Relaxed point defects in MnFeGa2 (P4/mmm)

Each is one defect in a periodic cell, named by the atoms that it adds and removes. Nearby atoms may have rearranged, and its site needn't be the most stable one. Unless it was free, the lattice is the bulk crystal's, which may come from another functional.

One Mn vacancy (Fe16Ga32Mn15, net moment 3.1 μB), relaxed in r2SCAN:
63
Lattice="-7.5912 0 -7.4569 0 -7.5912 -7.4569 -15.1825 -15.1825 -14.9138" pbc="T T T"
Fe -20.885 -20.885 -26.14
Fe -17.081 -17.081 -22.371
Ga -15.182 -20.905 -20.572
Ga -20.905 -15.182 -20.572
Ga -17.075 -18.966 -20.503
Ga -13.29 -18.966 -20.503
Ga -18.966 -17.075 -20.503
Ga -15.182 -17.072 -20.486
Ga -17.072 -15.182 -20.486
Ga -13.293 -15.182 -20.486
Ga -18.966 -13.29 -20.503
Ga -15.182 -13.293 -20.486
Fe -13.294 -17.071 -18.602
Mn -15.182 -15.182 -18.588
Fe -17.071 -13.294 -18.602
Fe -13.294 -13.294 -18.602
Ga -11.374 -17.075 -16.781
Ga -11.374 -13.29 -16.781
Ga -17.075 -11.374 -16.781
Ga -13.29 -11.374 -16.781
Ga -13.314 -15.182 -16.712
Ga -15.182 -13.314 -16.712
Mn -11.381 -15.182 -14.914
Fe -13.283 -13.283 -14.914
Fe -9.489 -13.284 -14.914
Mn -15.182 -11.381 -14.914
Mn -11.387 -11.387 -14.914
Fe -13.284 -9.489 -14.914
Fe -9.49 -9.49 -14.914
Ga -7.591 -9.46 -13.115
Ga -9.46 -7.591 -13.115
Ga -9.484 -11.399 -13.047
Ga -5.699 -11.399 -13.047
Ga -11.399 -9.484 -13.047
Ga -11.399 -5.699 -13.047
Mn -11.387 -11.387 -11.185
Mn -7.591 -11.387 -11.185
Fe -9.48 -9.48 -11.226
Fe -5.702 -9.48 -11.226
Mn -11.387 -7.591 -11.185
Mn -7.591 -7.591 -11.239
Fe -9.48 -5.702 -11.226
Ga -7.591 -9.481 -9.341
Ga -3.808 -9.484 -9.324
Ga -9.481 -7.591 -9.341
Ga -5.702 -7.591 -9.341
Ga -1.869 -7.591 -9.255
Ga -7.591 -5.702 -9.341
Ga -3.808 -5.699 -9.324
Ga -9.484 -3.808 -9.324
Ga -5.699 -3.808 -9.324
Ga -7.591 -1.869 -9.255
Mn -7.591 -7.591 -7.457
Mn -3.802 -7.591 -7.457
Fe -5.693 -5.693 -7.457
Fe -1.899 -5.692 -7.457
Mn -7.591 -3.802 -7.457
Mn -3.796 -3.796 -7.457
Fe -5.692 -1.899 -7.457
Mn -3.796 -3.796 -3.728
Mn 0 -3.796 -3.728
Fe -1.889 -1.889 -3.688
Mn -3.796 0 -3.728

One Fe vacancy (Fe15Ga32Mn16, net moment 2.1 μB), relaxed in r2SCAN:
63
Lattice="-7.5912 0 -7.4569 0 -7.5912 -7.4569 -15.1825 -15.1825 -14.9138" pbc="T T T"
Fe -20.876 -20.876 -26.137
Ga -18.981 -20.876 -24.246
Ga -20.876 -18.981 -24.246
Ga -17.089 -18.979 -24.242
Ga -18.979 -17.089 -24.242
Fe -17.072 -20.876 -22.371
Mn -15.189 -18.972 -22.371
Fe -20.876 -17.072 -22.371
Fe -17.08 -17.08 -22.371
Mn -18.972 -15.189 -22.371
Ga -15.173 -20.876 -20.535
Ga -15.181 -17.072 -20.499
Ga -20.876 -15.173 -20.535
Ga -17.072 -15.181 -20.499
Ga -13.285 -15.179 -20.495
Ga -15.179 -13.285 -20.495
Mn -15.176 -18.985 -18.662
Mn -18.985 -15.176 -18.662
Fe -13.285 -17.08 -18.642
Mn -15.176 -15.176 -18.622
Mn -11.394 -15.176 -18.622
Fe -17.08 -13.285 -18.642
Fe -13.285 -13.285 -18.604
Mn -15.176 -11.394 -18.622
Mn -11.394 -11.394 -18.622
Ga -13.285 -15.173 -16.75
Ga -15.173 -13.285 -16.75
Ga -11.396 -13.285 -16.75
Ga -13.285 -11.396 -16.75
Fe -9.498 -13.285 -14.914
Mn -11.381 -11.381 -14.914
Fe -13.285 -9.498 -14.914
Fe -9.489 -9.489 -14.914
Mn -7.597 -7.597 -14.914
Ga -11.396 -13.285 -13.078
Ga -13.285 -11.396 -13.078
Ga -9.48 -11.388 -13.043
Ga -5.693 -11.39 -13.038
Ga -11.388 -9.48 -13.043
Ga -7.59 -9.498 -13.043
Ga -9.498 -7.59 -13.043
Ga -11.39 -5.693 -13.038
Mn -11.394 -11.394 -11.205
Fe -9.489 -9.489 -11.185
Fe -5.693 -9.489 -11.185
Mn -7.584 -7.584 -11.205
Fe -9.489 -5.693 -11.185
Ga -7.59 -9.48 -9.328
Ga -3.797 -9.48 -9.328
Ga -9.48 -7.59 -9.328
Ga -5.693 -7.588 -9.332
Ga -1.907 -7.59 -9.328
Ga -7.588 -5.693 -9.332
Ga -9.48 -3.797 -9.328
Ga -7.59 -1.907 -9.328
Mn -7.591 -7.591 -7.457
Mn -3.795 -7.591 -7.457
Fe -5.693 -5.693 -7.457
Mn -7.591 -3.795 -7.457
Mn -3.795 -3.795 -7.457
Ga -1.907 -3.797 -5.586
Ga -3.797 -1.907 -5.586
Fe -1.898 -1.898 -3.728

One Ga vacancy (Fe16Ga31Mn16), relaxed in r2SCAN:
63
Lattice="-7.5912 0 -7.4569 0 -7.5912 -7.4569 -15.1825 -15.1825 -14.9138" pbc="T T T"
Ga -20.899 -22.746 -27.963
Fe -20.866 -20.876 -26.15
Mn -18.973 -18.973 -26.092
Ga -20.884 -18.985 -24.252
Ga -17.072 -18.985 -24.217
Mn -18.983 -18.973 -22.378
Fe -17.075 -17.079 -22.375
Mn -15.182 -18.985 -22.329
Ga -13.308 -19.006 -20.506
Ga -15.182 -17.081 -20.506
Ga -17.076 -15.186 -20.506
Ga -13.289 -15.186 -20.506
Mn -15.182 -18.985 -18.683
Fe -17.075 -17.079 -18.638
Fe -13.29 -17.079 -18.638
Mn -15.182 -15.176 -18.63
Mn -11.392 -15.188 -18.635
Fe -17.077 -13.285 -18.632
Fe -13.288 -13.285 -18.632
Mn -15.182 -11.393 -18.63
Mn -11.392 -11.382 -18.635
Ga -11.387 -17.08 -16.778
Ga -13.293 -15.175 -16.76
Ga -11.387 -13.285 -16.778
Ga -13.293 -11.394 -16.76
Ga -15.182 -13.285 -16.715
Mn -11.382 -15.187 -14.921
Fe -13.275 -13.285 -14.863
Fe -9.486 -13.285 -14.924
Mn -11.382 -11.382 -14.921
Fe -13.29 -9.488 -14.918
Fe -9.484 -9.491 -14.918
Mn -7.591 -7.585 -14.872
Ga -11.381 -13.285 -13.049
Ga -7.591 -13.285 -13.049
Ga -9.484 -11.384 -13.049
Ga -5.698 -11.384 -13.049
Ga -11.387 -9.489 -13.049
Ga -7.591 -9.488 -13.049
Ga -9.466 -7.564 -13.049
Fe -9.484 -9.49 -11.181
Fe -5.698 -9.49 -11.181
Mn -7.591 -7.585 -11.226
Mn -3.79 -7.596 -11.178
Fe -9.499 -5.693 -11.236
Ga -7.591 -5.693 -9.384
Ga -7.591 -9.489 -9.321
Ga -3.796 -9.489 -9.321
Ga -9.481 -7.584 -9.338
Ga -5.702 -7.584 -9.338
Ga -1.89 -7.584 -9.303
Ga -3.796 -5.693 -9.321
Ga -9.481 -3.803 -9.338
Mn -7.591 -7.585 -7.469
Mn -3.801 -7.596 -7.464
Fe -5.697 -5.693 -7.467
Mn -7.591 -3.802 -7.469
Fe -5.698 -1.899 -7.461
Fe -1.908 -5.693 -7.406
Ga -3.802 -5.693 -5.593
Ga -1.875 -3.823 -5.593
Ga -3.796 -1.898 -5.593
Ga 0 -1.898 -1.864
